Relaxed structures from a DFT study of interstitial Ni at the threading mixed (a+c) dislocation in GaN (P63mc)

They can include metastable forms and reference structures, such as a clean host or a free molecule. Learned potentials proposed many of the starting structures, and made any amorphous part.

The defect in the dipole's cell (Ga336N336Ni, charge -2), relaxed in r2SCAN:
673
Lattice="19.2073 -19.3712 2.4399 18.9034 19.3712 -3.2153 0 0 10.3674" pbc="T T T"
N 21.728 9.212 -1.761
N 17.025 11.975 -1.805
N 23.364 11.991 -1.766
N 20.213 11.977 -1.713
Ga 13.733 10.116 -1.552
N 15.759 14.821 -1.621
N 18.853 14.764 -1.569
N 21.986 14.759 -1.587
Ga 28.047 7.445 -1.507
Ga 26.46 10.159 -1.361
N 20.674 17.542 -1.362
N 17.511 17.582 -1.317
Ga 24.918 7.421 -1.203
Ga 16.921 10.11 -1.244
Ga 23.313 10.155 -1.162
Ga 15.423 12.95 -1.22
Ga 24.958 12.913 -1.161
Ga 26.62 4.713 -1.145
Ga 18.556 7.348 -1.135
Ga 21.762 7.388 -1.083
Ga 20.133 10.129 -1.121
Ga 18.621 12.897 -1.062
Ga 23.502 4.653 -0.959
Ga 21.805 12.905 -1.048
Ga 20.329 4.615 -0.928
Ga 20.437 15.674 -0.864
Ga 28.583 2.075 -0.837
Ga 17.309 15.694 -0.839
Ga 22.276 1.872 -0.673
Ga 25.424 1.933 -0.747
Ga 32.194 1.251 -0.584
Ga 19.122 1.829 -0.65
Ga 19.124 18.46 -0.627
Ga 35.367 1.002 -0.549
N 32.57 4.783 -0.353
N 7.078 4.63 -0.279
Ga 12.847 0.542 -0.133
Ga 34.168 3.779 -0.084
N 10.357 4.568 -0.115
N 8.844 7.36 -0.085
Ga 9.887 0.844 0.038
N 10.484 10.107 0.042
Ga 3.583 0.922 0.089
Ga 6.743 0.914 0.059
N 12.122 7.299 0.21
Ga 16.776 -3.796 0.302
Ga 5.446 3.694 0.277
Ga 8.658 3.666 0.335
N 29.559 4.79 0.267
N 13.735 4.395 0.411
Ga 7.2 6.458 0.444
N 27.985 7.467 0.433
N 13.755 10.115 0.418
Ga 11.931 3.578 0.558
Ga 10.426 6.411 0.63
N 15.343 7.262 0.595
N 26.415 10.181 0.583
N 12.205 -4.774 0.73
Ga 31.191 4.061 0.733
N 24.897 7.417 0.743
N 16.936 10.116 0.722
N 15.402 12.968 0.741
Ga 15.394 -6.588 0.83
Ga 31.464 -6.5 0.778
N 26.595 4.687 0.797
N 18.572 7.329 0.829
Ga 12.082 9.197 0.843
N 20.131 10.132 0.836
N 23.291 10.165 0.788
N 24.912 12.946 0.787
N 10.65 -7.44 0.892
N 17.122 4.5 0.917
Ga 29.61 6.593 0.888
N 21.763 7.376 0.871
N 18.605 12.915 0.899
N 21.775 12.928 0.906
N 31.973 -4.594 0.992
N 20.352 4.584 1.032
N 23.513 4.628 0.992
Ga 13.678 6.29 1.017
Ga 13.845 -9.273 1.078
N 28.636 1.993 1.118
Ga 28.024 9.267 1.067
Ga 13.71 12.016 1.075
N 17.245 15.727 1.117
N 20.39 15.71 1.09
Ga 13.844 -4.056 1.187
N 33.572 -1.636 1.161
N 25.463 1.885 1.211
Ga 15.29 9.161 1.203
N 7.565 -7.391 1.25
Ga 12.28 -6.585 1.34
N 9.24 -4.67 1.28
N 15.993 1.645 1.335
N 19.146 1.785 1.309
N 22.303 1.842 1.284
Ga 26.507 6.525 1.308
Ga 24.888 9.245 1.35
N 19.085 18.503 1.325
N 30.316 -0.579 1.386
N 35.38 1.046 1.407
N 32.231 1.322 1.355
Ga 28.199 3.822 1.389
Ga 16.956 6.397 1.404
Ga 18.518 9.2 1.425
Ga 16.944 11.986 1.408
Ga 10.698 -9.244 1.507
N 6.192 -4.611 1.522
N 27.313 -0.835 1.493
Ga 20.19 6.452 1.546
Ga 23.372 6.48 1.513
Ga 21.726 9.224 1.471
Ga 20.177 11.973 1.514
Ga 23.357 11.988 1.468
Ga 33.479 -3.555 1.606
N 11.204 -1.987 1.566
N 21.04 -0.957 1.614
N 24.187 -0.913 1.55
Ga 15.575 3.523 1.562
Ga 21.948 14.744 1.647
Ga 15.517 14.824 1.625
N 8.073 -1.85 1.701
N 14.748 -1.366 1.691
N 17.875 -1.05 1.698
Ga 18.796 3.656 1.726
Ga 21.986 3.702 1.743
Ga 25.129 3.737 1.652
Ga 18.778 14.741 1.667
Ga 9.175 -6.507 1.792
N 26.121 -3.67 1.836
N 29.291 -3.576 1.83
N 4.925 -1.83 1.796
N 12.825 0.572 1.797
N 34.143 3.864 1.849
Ga 10.84 -3.824 1.858
N 22.964 -3.706 1.87
Ga 35.191 -0.835 1.894
Ga 27.125 1.033 1.922
Ga 17.465 17.539 1.899
Ga 20.635 17.517 1.865
N 19.834 -3.745 1.982
Ga 32.131 -0.633 1.951
N 3.61 0.946 2.045
N 6.768 0.941 2.013
N 9.9 0.883 1.989
Ga 20.782 0.916 2.04
Ga 23.942 0.955 1.986
Ga 30.336 1.387 1.992
N 23.073 -14.726 2.137
N 21.598 -6.489 2.147
N 24.782 -6.468 2.092
Ga 17.649 0.838 2.08
N 19.908 -14.716 2.217
N 24.819 -11.978 2.238
N 23.252 -9.232 2.228
N 28.024 -6.444 2.193
N 16.75 -3.879 2.237
Ga 7.788 -3.708 2.154
Ga 28.989 -1.702 2.191
Ga 14.646 0.583 2.237
Ga 33.842 2.006 2.173
N 5.471 3.717 2.235
N 21.626 -11.982 2.269
N 20.082 -9.249 2.346
N 26.465 -9.221 2.269
Ga 4.671 -3.69 2.293
Ga 22.676 -1.836 2.317
Ga 25.831 -1.792 2.26
N 8.687 3.699 2.297
N 16.786 -14.657 2.415
N 18.472 -11.97 2.442
N 18.458 -6.538 2.354
Ga 19.526 -1.879 2.403
Ga 12.873 -1.392 2.401
Ga 9.713 -1 2.395
N 7.22 6.476 2.404
Ga 16.375 -2.033 2.517
Ga 3.376 -0.919 2.538
Ga 6.539 -0.927 2.476
N 11.959 3.599 2.514
N 31.075 3.785 2.548
Ga 19.628 -18.444 2.587
N 16.932 -9.257 2.619
Ga 21.45 -4.623 2.64
Ga 24.596 -4.588 2.572
Ga 27.796 -4.523 2.589
N 10.46 6.428 2.597
N 31.303 -6.633 2.666
Ga 31.027 -4.573 2.745
Ga 11.562 1.707 2.714
Ga 8.391 1.822 2.735
Ga 5.222 1.852 2.736
Ga 21.482 -15.682 2.752
N 15.335 -11.936 2.767
Ga 23.218 -7.374 2.794
Ga 26.419 -7.336 2.814
N 15.333 -6.56 2.769
Ga 18.366 -4.684 2.834
Ga 2.059 1.85 2.777
N 29.546 6.542 2.826
N 12.11 9.196 2.819
Ga 18.346 -15.668 2.877
Ga 23.219 -12.908 2.853
Ga 21.689 -10.154 2.923
Ga 24.862 -10.129 2.88
Ga 20.075 -7.412 2.927
Ga 7.098 4.613 2.946
Ga 32.679 4.69 2.895
Ga 20.062 -12.917 2.954
Ga 28.057 -10.151 3
N 13.786 -9.241 3.018
N 13.722 -3.777 3.004
N 13.736 6.3 2.995
N 27.974 9.242 3.008
N 13.719 12.089 3.032
Ga 18.547 -10.165 3.118
Ga 29.622 -7.383 3.086
Ga 10.361 4.539 3.099
Ga 8.839 7.374 3.138
Ga 16.937 -12.889 3.197
N 12.205 -11.897 3.21
Ga 16.962 -7.442 3.229
N 15.311 9.18 3.173
N 12.215 -6.527 3.279
Ga 15.31 -4.723 3.323
N 28.1 3.741 3.326
N 26.45 6.488 3.251
N 24.859 9.231 3.296
Ga 10.462 10.184 3.278
N 10.64 -9.208 3.448
N 16.98 6.384 3.369
Ga 12.079 7.314 3.419
N 18.533 9.2 3.386
N 21.72 9.216 3.423
N 16.968 12.008 3.378
N 23.354 11.993 3.418
Ga 15.412 -10.146 3.455
N 33.362 -3.444 3.474
N 15.534 3.524 3.508
Ga 29.701 4.74 3.512
N 20.181 6.431 3.503
N 23.338 6.452 3.462
N 20.19 11.986 3.472
Ga 13.831 -12.808 3.613
N 25.061 3.69 3.597
Ga 13.763 4.431 3.644
Ga 13.665 10.204 3.623
N 18.777 14.771 3.625
N 21.958 14.762 3.6
N 15.503 14.878 3.611
Ga 13.839 -7.449 3.674
N 9.113 -6.464 3.736
N 18.758 3.626 3.684
N 21.936 3.663 3.696
Ga 28.045 7.444 3.677
N 10.741 -3.738 3.792
N 35.155 -0.786 3.838
Ga 15.296 7.307 3.803
Ga 26.457 10.159 3.822
N 20.658 17.54 3.821
Ga 12.267 -10.114 3.879
N 32.123 -0.603 3.886
N 23.874 0.908 3.941
N 27.055 0.992 3.876
N 30.281 1.316 3.929
Ga 16.896 10.132 3.935
Ga 15.339 12.975 3.949
N 17.484 17.58 3.858
Ga 12.354 -4.729 3.977
N 17.6 0.795 4.03
N 20.725 0.868 3.992
Ga 26.621 4.709 4.038
Ga 18.548 7.357 4.048
Ga 24.917 7.421 3.981
Ga 23.308 10.156 4.021
Ga 24.952 12.913 4.023
Ga 10.714 -7.421 4.137
N 7.72 -3.658 4.1
N 28.913 -1.728 4.137
N 33.845 2.087 4.121
Ga 17.077 4.563 4.128
Ga 21.759 7.389 4.1
Ga 20.123 10.135 4.062
Ga 18.589 12.902 4.126
Ga 21.791 12.906 4.136
N 4.617 -3.649 4.244
N 25.763 -1.837 4.213
N 14.608 0.553 4.17
Ga 23.504 4.65 4.224
N 22.612 -1.886 4.27
N 12.819 -1.321 4.336
Ga 28.59 2.064 4.349
Ga 20.327 4.618 4.255
Ga 17.191 15.703 4.311
Ga 20.396 15.675 4.317
N 19.467 -1.935 4.357
Ga 33.503 -1.789 4.393
N 6.482 -0.88 4.432
N 9.654 -0.948 4.354
Ga 25.435 1.917 4.435
N 19.651 -18.412 4.543
Ga 7.588 -7.392 4.492
Ga 9.267 -4.694 4.525
N 24.527 -4.631 4.526
N 27.688 -4.577 4.541
N 16.369 -2.113 4.466
N 3.328 -0.877 4.491
Ga 19.122 1.832 4.533
Ga 22.278 1.872 4.511
N 21.38 -4.669 4.589
N 30.806 -4.553 4.614
Ga 30.315 -0.574 4.637
Ga 35.352 0.981 4.629
Ga 32.203 1.227 4.595
Ga 15.973 1.727 4.555
Ga 19.105 18.453 4.553
N 21.499 -15.659 4.705
N 23.179 -7.398 4.748
Ga 27.305 -0.804 4.718
N 11.5 1.789 4.671
N 2.014 1.893 4.73
N 5.181 1.893 4.691
N 8.352 1.869 4.691
N 18.351 -15.635 4.825
N 23.225 -12.896 4.807
N 24.857 -10.134 4.838
N 26.391 -7.365 4.778
N 18.278 -4.744 4.778
Ga 6.178 -4.625 4.76
Ga 11.151 -2.072 4.801
Ga 21.023 -0.919 4.842
Ga 24.174 -0.882 4.78
N 32.575 4.785 4.832
N 20.052 -12.902 4.902
N 21.666 -10.157 4.873
N 20.019 -7.436 4.874
Ga 8.04 -1.882 4.928
Ga 14.723 -1.28 4.93
Ga 17.859 -0.987 4.92
N 7.082 4.639 4.907
N 28.078 -10.144 4.967
N 29.622 -7.365 5.038
Ga 29.284 -3.543 5.048
Ga 4.891 -1.852 5.026
N 16.908 -12.864 5.138
N 18.507 -10.166 5.062
Ga 22.944 -3.674 5.102
Ga 26.097 -3.633 5.068
Ga 12.846 0.544 5.051
Ga 34.167 3.773 5.098
N 10.358 4.577 5.07
N 8.858 7.39 5.106
N 16.887 -7.474 5.171
Ga 19.823 -3.706 5.217
Ga 9.887 0.845 5.222
Ga 6.743 0.916 5.243
N 10.519 10.193 5.25
Ga 18.108 -17.497 5.306
Ga 24.768 -6.434 5.318
N 15.185 -4.815 5.26
Ga 3.582 0.922 5.274
Ga 23.108 -14.751 5.367
N 15.355 -10.16 5.396
Ga 21.6 -6.462 5.379
Ga 27.981 -6.373 5.406
N 29.559 4.796 5.449
N 12.124 7.322 5.394
Ga 19.957 -14.753 5.453
Ga 21.657 -11.991 5.503
Ga 24.832 -11.979 5.465
Ga 23.263 -9.217 5.458
Ga 26.459 -9.194 5.491
Ga 16.773 -3.795 5.486
Ga 5.449 3.698 5.461
Ga 8.66 3.67 5.519
N 13.768 -12.836 5.551
Ga 20.111 -9.241 5.583
N 13.761 -7.483 5.614
Ga 18.482 -6.51 5.595
Ga 31.206 -6.198 5.642
N 13.731 4.405 5.593
Ga 7.21 6.473 5.629
N 27.985 7.469 5.617
N 13.742 10.18 5.594
Ga 16.857 -14.712 5.656
Ga 18.524 -11.99 5.682
Ga 11.93 3.584 5.742
N 12.204 -10.138 5.817
Ga 10.431 6.424 5.814
N 15.335 7.282 5.774
N 26.414 10.182 5.766
Ga 16.981 -9.268 5.861
N 12.202 -4.774 5.915
Ga 31.193 4.066 5.91
N 24.895 7.419 5.926
N 16.934 10.129 5.901
N 15.427 13.006 5.925
Ga 15.404 -11.972 6.009
Ga 15.392 -6.588 6.014
N 26.591 4.694 5.979
N 18.569 7.334 6.01
Ga 12.094 9.223 6.028
N 20.129 10.136 6.019
N 23.29 10.166 5.971
N 24.912 12.946 5.971
N 10.647 -7.44 6.076
N 17.118 4.506 6.098
Ga 29.611 6.597 6.072
N 21.761 7.378 6.054
N 18.606 12.923 6.085
N 21.775 12.929 6.089
N 20.35 4.586 6.215
N 23.51 4.631 6.174
Ga 13.678 6.3 6.2
Ga 13.717 12.092 6.229
Ga 13.844 -9.273 6.262
N 28.632 2.012 6.301
Ga 28.025 9.268 6.251
N 20.388 15.715 6.269
N 17.244 15.757 6.264
N 7.561 -7.39 6.435
Ga 13.842 -4.057 6.371
N 33.499 -1.705 6.37
N 25.456 1.895 6.39
Ga 15.285 9.184 6.375
Ga 12.274 -11.938 6.453
Ga 12.278 -6.586 6.524
N 9.235 -4.669 6.464
N 32.233 1.337 6.535
N 15.992 1.646 6.518
N 19.144 1.787 6.492
N 22.301 1.844 6.467
Ga 26.505 6.53 6.491
Ga 24.887 9.246 6.533
N 19.091 18.506 6.508
N 30.296 -0.524 6.566
N 35.364 1.035 6.586
Ga 28.196 3.836 6.57
Ga 16.952 6.404 6.584
Ga 18.516 9.203 6.607
Ga 16.952 11.987 6.597
Ga 10.696 -9.244 6.691
N 6.181 -4.61 6.707
N 11.202 -1.987 6.75
N 24.185 -0.908 6.733
N 27.296 -0.808 6.66
Ga 15.579 3.524 6.748
Ga 20.188 6.454 6.729
Ga 23.37 6.483 6.695
Ga 21.724 9.225 6.654
Ga 20.179 11.976 6.698
Ga 23.358 11.989 6.651
N 21.04 -0.956 6.798
Ga 25.126 3.743 6.833
Ga 21.947 14.746 6.828
Ga 15.609 14.819 6.811
Ga 18.778 14.752 6.839
Ga 33.108 -3.567 6.917
N 8.069 -1.851 6.885
N 14.748 -1.365 6.875
N 17.875 -1.05 6.881
Ga 18.795 3.659 6.908
Ga 21.985 3.704 6.926
Ga 9.172 -6.507 6.976
Ga 10.836 -3.824 7.042
N 26.128 -3.654 7.027
N 29.276 -3.468 6.969
N 4.917 -1.831 6.98
Ga 35.156 -0.854 7.039
N 12.825 0.571 6.981
N 34.144 3.864 7.033
Ga 20.64 17.518 7.048
N 22.967 -3.704 7.056
Ga 32.105 -0.611 7.119
Ga 27.116 1.052 7.095
Ga 17.483 17.55 7.088
N 19.835 -3.745 7.166
N 3.607 0.945 7.228
N 6.766 0.941 7.197
N 9.899 0.883 7.172
Ga 20.781 0.917 7.223
Ga 23.94 0.959 7.169
Ga 30.337 1.423 7.176
N 18.068 -17.443 7.258
N 23.074 -14.724 7.322
N 21.6 -6.488 7.331
N 24.788 -6.462 7.278
Ga 7.782 -3.708 7.338
Ga 17.649 0.839 7.264
N 19.908 -14.717 7.402
N 24.824 -11.971 7.423
N 23.257 -9.229 7.413
N 28.032 -6.399 7.382
N 16.751 -3.879 7.421
Ga 25.831 -1.777 7.443
Ga 28.967 -1.634 7.359
Ga 14.646 0.583 7.42
Ga 33.842 2.007 7.357
N 5.472 3.719 7.418
N 21.628 -11.981 7.453
N 20.084 -9.249 7.53
N 26.476 -9.202 7.455
N 18.46 -6.538 7.538
Ni 30.825 -4.578 7.456
Ga 4.656 -3.69 7.476
Ga 22.676 -1.834 7.5
N 8.687 3.699 7.481
N 16.785 -14.658 7.599
N 18.473 -11.97 7.626
Ga 19.526 -1.879 7.587
Ga 12.872 -1.392 7.584
Ga 9.711 -1 7.578
N 7.228 6.486 7.588
Ga 16.375 -2.033 7.7
Ga 3.367 -0.921 7.72
Ga 6.534 -0.928 7.66
N 11.96 3.598 7.697
N 31.073 3.785 7.726
Ga 19.623 -18.448 7.771
N 16.933 -9.257 7.803
N 31.39 -6.356 7.759
Ga 21.453 -4.622 7.824
Ga 24.606 -4.582 7.755
Ga 27.828 -4.482 7.76
N 10.464 6.429 7.78
Ga 21.482 -15.682 7.936
Ga 11.561 1.706 7.897
Ga 8.389 1.822 7.919
Ga 5.22 1.853 7.919
Ga 23.224 -12.905 8.037
N 15.337 -11.935 7.951
Ga 23.225 -7.37 7.977
Ga 26.441 -7.316 8.002
N 15.334 -6.56 7.952
Ga 18.367 -4.684 8.018
Ga 2.054 1.848 7.959
N 29.548 6.544 8.009
N 12.137 9.187 8.003
Ga 18.344 -15.673 8.06
Ga 20.063 -12.918 8.138
Ga 21.692 -10.152 8.106
Ga 24.872 -10.12 8.063
Ga 20.077 -7.411 8.11
Ga 7.1 4.617 8.128
Ga 32.678 4.688 8.077
Ga 28.083 -10.104 8.184
N 13.787 -9.241 8.201
Ga 29.724 -7.244 8.225
N 13.723 -3.777 8.188
N 13.743 6.291 8.179
N 27.976 9.243 8.191
N 13.88 11.96 8.208
Ga 18.549 -10.165 8.301
Ga 10.36 4.539 8.282
Ga 8.848 7.384 8.318
N 15.359 9.131 8.347
Ga 16.938 -12.89 8.38
N 12.207 -11.896 8.393
Ga 16.963 -7.442 8.412
N 26.451 6.49 8.435
Ga 10.496 10.199 8.447
N 12.216 -6.527 8.463
Ga 15.31 -4.723 8.507
N 28.099 3.751 8.508
N 24.863 9.231 8.479
Ga 15.413 -10.146 8.639
N 10.641 -9.208 8.632
N 16.994 6.368 8.551
N 23.34 6.453 8.646
Ga 12.083 7.303 8.604
N 18.552 9.185 8.569
N 15.537 3.52 8.693
Ga 29.702 4.742 8.697
N 20.187 6.426 8.686
Ga 13.833 -12.807 8.796
N 25.058 3.699 8.779
Ga 13.764 4.424 8.827
Ga 13.84 -7.448 8.858
N 9.114 -6.464 8.919
N 33.326 -3.415 8.871
N 18.763 3.621 8.867
N 21.937 3.662 8.88
N 10.741 -3.739 8.976
N 35.192 -0.759 8.991
Ga 15.314 7.279 8.99
Ga 12.268 -10.112 9.062
N 32.117 -0.578 9.058
N 23.871 0.912 9.125
N 27.037 1.024 9.053
N 30.283 1.341 9.119
Ga 12.354 -4.729 9.16
N 17.601 0.793 9.214
N 20.725 0.867 9.176
Ga 10.714 -7.421 9.321
N 7.72 -3.658 9.283
N 28.848 -1.618 9.303
N 33.847 2.09 9.309
Ga 17.083 4.554 9.314
N 4.616 -3.649 9.426
N 25.757 -1.827 9.398
N 14.608 0.551 9.353
N 19.468 -1.936 9.541
N 22.61 -1.887 9.453
N 12.819 -1.323 9.519
N 9.655 -0.949 9.537
Ga 31.563 -3.906 9.602
N 16.37 -2.114 9.65
Ga 33.575 -1.631 9.605
N 6.483 -0.881 9.615
N 19.644 -18.417 9.727
Ga 7.588 -7.391 9.676
Ga 9.267 -4.695 9.708
N 24.553 -4.627 9.709
N 27.768 -4.537 9.726
N 3.33 -0.876 9.673
Ga 15.973 1.724 9.74
N 21.39 -4.669 9.773
Ga 30.305 -0.55 9.822
N 21.499 -15.66 9.889
N 23.196 -7.393 9.932
Ga 6.178 -4.625 9.942
Ga 27.265 -0.752 9.911
N 11.5 1.786 9.854
N 2.017 1.893 9.913
N 5.181 1.89 9.873
N 8.352 1.866 9.874
N 18.348 -15.64 10.008
N 23.229 -12.893 9.991
N 24.871 -10.124 10.021
N 26.44 -7.342 9.966
N 18.283 -4.745 9.962
Ga 11.152 -2.073 9.984
Ga 21.022 -0.92 10.026
Ga 24.166 -0.879 9.965
N 20.054 -12.903 10.086
N 21.672 -10.155 10.057
N 28.105 -10.115 10.148
N 20.026 -7.435 10.057
Ga 8.041 -1.883 10.112
Ga 14.723 -1.281 10.113
Ga 17.859 -0.989 10.104
N 18.51 -10.166 10.246
N 29.773 -7.272 10.221
Ga 26.122 -3.625 10.248
Ga 29.279 -3.394 10.199
Ga 4.892 -1.852 10.209
N 16.91 -12.864 10.321
Ga 22.957 -3.675 10.284
N 16.89 -7.474 10.354
N 15.188 -4.815 10.444
Ga 19.829 -3.707 10.4
Ga 18.099 -17.505 10.484
Ga 24.791 -6.43 10.502
Ga 19.956 -14.755 10.636
Ga 23.108 -14.75 10.55
Ga 24.837 -11.973 10.648
N 15.357 -10.161 10.58
Ga 23.27 -9.214 10.641
Ga 21.609 -6.462 10.562
Ga 28.048 -6.354 10.597
N 13.769 -12.837 10.735
Ga 21.659 -11.99 10.686
Ga 26.473 -9.182 10.676
Ga 16.858 -14.712 10.839
Ga 20.114 -9.24 10.766
N 13.764 -7.483 10.798
Ga 18.486 -6.51 10.778
Ga 18.525 -11.99 10.865
N 12.206 -10.138 11.001
Ga 16.983 -9.268 11.045
Ga 15.404 -11.973 11.193
Ga 12.276 -11.937 11.637
N 18.074 -17.438 12.438
